Relaxed structures: R-3m Sb(0001) on Pnma Sb2S3(100)

5 cells of Sb(0001) on 2 of Sb2S3(100), with [10-10] along [010]; the film is strained by +3.7% and +2.4% in the plane and −4.1% along its normal. The learned potential PET-MAD placed the film on the substrate, for up to three pairs of terminations. DFT then relaxed up to 6 Å on each side of the interface, with the rest of the substrate held and the rest of the film rigid, and the same atoms of each slab alone.

The interface (S48Sb72), relaxed in r2SCAN+rVV10:
120
Lattice="-7.6777 0 0 -3.8389 -11.2201 0 0 0 50.4" pbc="T T F"
S -10.566 -9.139 6.737
S -6.727 -9.139 6.737
Sb -8.645 -10.792 7.426
Sb -4.806 -10.792 7.426
S -8.645 -6.275 7.477
S -4.806 -6.275 7.477
S -6.722 -1.448 8.553
S -2.883 -1.448 8.553
Sb -6.726 -7.391 8.665
Sb -2.887 -7.391 8.665
Sb -8.642 -3.622 9.414
Sb -4.803 -3.622 9.414
S -8.642 -9.914 9.697
S -4.803 -9.914 9.697
S -6.724 -4.971 10.448
S -2.885 -4.971 10.448
Sb -6.729 -0.419 10.789
Sb -2.89 -0.419 10.789
S -4.805 -2.197 11.465
S -0.966 -2.197 11.465
S -6.718 -7.751 12.467
S -2.879 -7.751 12.467
Sb -8.637 -5.997 13.119
Sb -4.799 -5.997 13.119
S -8.637 -10.539 13.391
S -4.799 -10.539 13.391
S -6.718 -4.241 14.24
S -2.879 -4.241 14.24
Sb -10.557 -9.272 14.484
Sb -6.718 -9.272 14.484
Sb -4.799 -1.948 15.14
Sb -0.96 -1.948 15.14
S -8.637 -6.979 15.385
S -4.799 -6.979 15.385
S -6.718 -0.681 16.234
S -2.879 -0.681 16.234
Sb -6.718 -5.224 16.505
Sb -2.879 -5.224 16.505
S -8.637 -3.47 17.158
S -4.799 -3.47 17.158
S -10.557 -9.08 18.189
S -6.718 -9.08 18.189
Sb -8.637 -10.834 18.841
Sb -4.799 -10.834 18.841
S -8.637 -6.291 19.113
S -4.799 -6.291 19.113
S -6.718 -1.369 19.961
S -2.879 -1.369 19.961
Sb -6.718 -7.558 20.206
Sb -2.879 -7.558 20.206
Sb -8.637 -3.662 20.862
Sb -4.799 -3.662 20.862
S -8.637 -9.851 21.107
S -4.799 -9.851 21.107
S -6.718 -4.929 21.955
S -2.879 -4.929 21.955
Sb -6.718 -0.387 22.227
Sb -2.879 -0.387 22.227
S -4.799 -2.14 22.879
S -0.96 -2.14 22.879
S -6.717 -7.77 23.925
S -2.884 -7.776 23.885
Sb -8.629 -5.976 24.559
Sb -4.801 -5.985 24.555
S -8.626 -10.55 24.87
S -4.81 -10.548 24.87
S -6.727 -4.253 25.637
S -2.879 -4.248 25.625
Sb -6.718 -9.261 25.946
Sb -10.557 -9.212 25.924
Sb -4.792 -1.81 26.599
Sb -0.968 -1.813 26.601
S -8.666 -7.007 26.805
S -4.775 -6.995 26.812
S -6.714 -0.646 27.739
S -2.883 -0.634 27.788
Sb -2.891 -5.236 27.875
Sb -6.739 -5.122 27.966
S -8.632 -3.454 28.579
S -4.821 -3.488 28.571
Sb -6.858 -9.054 31.189
Sb -3.037 -6.816 31.233
Sb -3.026 -2.288 31.225
Sb -6.87 -0.065 31.218
Sb -6.867 -4.602 31.34
Sb -9.417 -9.059 32.689
Sb -5.601 -6.861 32.732
Sb -1.8 -4.561 32.717
Sb -5.589 -2.281 32.712
Sb -1.755 -0.048 32.699
Sb -4.349 -9.053 34.928
Sb -8.188 -6.807 34.924
Sb -4.348 -4.561 34.931
Sb -8.187 -2.315 34.93
Sb -4.349 -0.072 34.925
Sb -6.927 -9.05 36.384
Sb -3.088 -6.806 36.384
Sb -6.927 -4.562 36.384
Sb -3.088 -2.318 36.384
Sb -6.927 -0.074 36.384
Sb -9.481 -9.044 38.546
Sb -5.642 -6.8 38.546
Sb -1.803 -4.556 38.546
Sb -5.642 -2.312 38.546
Sb -1.803 -0.068 38.546
Sb -4.374 -9.049 39.977
Sb -8.212 -6.805 39.977
Sb -4.374 -4.561 39.977
Sb -8.212 -2.317 39.977
Sb -4.374 -0.073 39.977
Sb -6.95 -9.038 42.24
Sb -3.111 -6.794 42.24
Sb -6.95 -4.55 42.24
Sb -3.111 -2.306 42.24
Sb -6.95 -0.062 42.24
Sb -9.517 -9.04 43.682
Sb -5.678 -6.796 43.682
Sb -1.839 -4.552 43.682
Sb -5.678 -2.308 43.682
Sb -1.839 -0.064 43.682

The strained slab of R-3m Sb(0001) alone (Sb40), relaxed in r2SCAN+rVV10:
40
Lattice="-7.6777 0 0 -3.8389 -11.2201 0 0 0 25.6" pbc="T T F"
Sb -6.864 -9.057 6.564
Sb -3.025 -6.813 6.564
Sb -6.864 -4.569 6.564
Sb -3.025 -2.324 6.564
Sb -6.864 -0.08 6.564
Sb -9.437 -9.052 8.04
Sb -5.598 -6.808 8.04
Sb -1.759 -4.564 8.04
Sb -5.598 -2.32 8.04
Sb -1.759 -0.076 8.04
Sb -4.335 -9.055 10.269
Sb -8.174 -6.811 10.269
Sb -4.335 -4.567 10.269
Sb -8.174 -2.323 10.269
Sb -4.335 -0.079 10.269
Sb -6.912 -9.055 11.723
Sb -3.073 -6.811 11.723
Sb -6.912 -4.567 11.723
Sb -3.073 -2.323 11.723
Sb -6.912 -0.079 11.723
Sb -9.466 -9.049 13.885
Sb -5.627 -6.805 13.885
Sb -1.788 -4.561 13.885
Sb -5.627 -2.317 13.885
Sb -1.788 -0.072 13.885
Sb -4.359 -9.053 15.316
Sb -8.197 -6.809 15.316
Sb -4.359 -4.565 15.316
Sb -8.197 -2.321 15.316
Sb -4.359 -0.077 15.316
Sb -6.935 -9.043 17.579
Sb -3.096 -6.799 17.579
Sb -6.935 -4.555 17.579
Sb -3.096 -2.311 17.579
Sb -6.935 -0.067 17.579
Sb -9.502 -9.044 19.021
Sb -5.663 -6.8 19.021
Sb -1.824 -4.556 19.021
Sb -5.663 -2.312 19.021
Sb -1.824 -0.068 19.021
